Relaxed crystal structures

RbSnBrF2 (P21/m), relaxed in r2SCAN+rVV10:
{"group": "P2_1/m", "cell": {"a": 5.847, "b": 6.28, "c": 7.573, "beta": 110.58}, "sites": [["Rb", "2e", 0.16, 0.25, 0.3666], ["Sn", "2e", 0.3188, 0.25, 0.9077], ["Br", "2e", 0.7925, 0.25, 0.8398], ["F", "4f", 0.2316, 0.0273, 0.7019]]}

RbSnF3 (R3m), relaxed in r2SCAN+rVV10:
{"group": "R3m", "cell": {"a": 6.983, "c": 7.318}, "sites": [["Rb", "3a", 0, 0, 0.49], ["Sn", "3a", 0, 0, -0.0162], ["F", "9b", -0.1317, 0.1317, 0.1687]]}

RbSnF3 (Pmmn), relaxed in r2SCAN+rVV10:
{"group": "Pmmn", "origin": 2, "cell": {"a": 4.34, "b": 6.102, "c": 7.818}, "sites": [["Rb", "2a", 0.25, 0.25, 0.124], ["Sn", "2a", 0.25, 0.25, 0.626], ["F", "2b", 0.25, 0.75, 0.3019], ["F", "4e", 0.25, 0.0159, 0.8098]]}

RbSn2F5 (Cm), relaxed in r2SCAN+rVV10:
{"group": "Cm", "cell": {"a": 7.854, "b": 4.127, "c": 9.049, "beta": 90.94}, "sites": [["Rb", "2a", 0, 0, 0], ["Sn", "2a", 0.3639, 0, 0.3385], ["Sn", "2a", 0.6474, 0, 0.6169], ["F", "2a", 0.3145, 0, 0.1211], ["F", "2a", 0.6744, 0, 0.8393], ["F", "2a", 0.9413, 0, 0.3106], ["F", "2a", 0.6152, 0, 0.2767], ["F", "2a", 0.026, 0, 0.6662]]}

RbSn2F5 (I4/mmm), relaxed in r2SCAN+rVV10:
{"group": "I4/mmm", "cell": {"a": 4.426, "c": 13.929}, "sites": [["Rb", "2a", 0, 0, 0], ["Sn", "4e", 0, 0, 0.3408], ["F", "2b", 0, 0, 0.5], ["F", "8g", 0, 0.5, 0.1216]]}

RbSn2F5 (Fmm2), relaxed in r2SCAN+rVV10:
{"group": "Fmm2", "cell": {"a": 6.53, "b": 13.419, "c": 6.426}, "sites": [["Rb", "4a", 0, 0, 0], ["Sn", "8c", 0, 0.1611, 0.4989], ["F", "4a", 0, 0, 0.5444], ["F", "16e", 0.2217, 0.1222, 0.2774]]}

RbSn2BrF4 (Fmm2), relaxed in r2SCAN+rVV10:
{"group": "Fmm2", "cell": {"a": 6.746, "b": 15.033, "c": 6.713}, "sites": [["Rb", "4a", 0, 0, 0], ["Sn", "8c", 0, 0.1829, 0.4188], ["Br", "4a", 0, 0, 0.5111], ["F", "16e", 0.2111, 0.1447, 0.2162]]}

RbSn2F5 (Imm2), relaxed in r2SCAN+rVV10:
{"group": "Imm2", "cell": {"a": 4.384, "b": 13.409, "c": 4.823}, "sites": [["Rb", "2a", 0, 0, 0], ["Sn", "4d", 0, 0.3395, 0.0093], ["F", "2b", 0, 0.5, 0.0803], ["F", "4d", 0, 0.1194, 0.4937], ["F", "4d", 0, 0.3761, 0.5975]]}
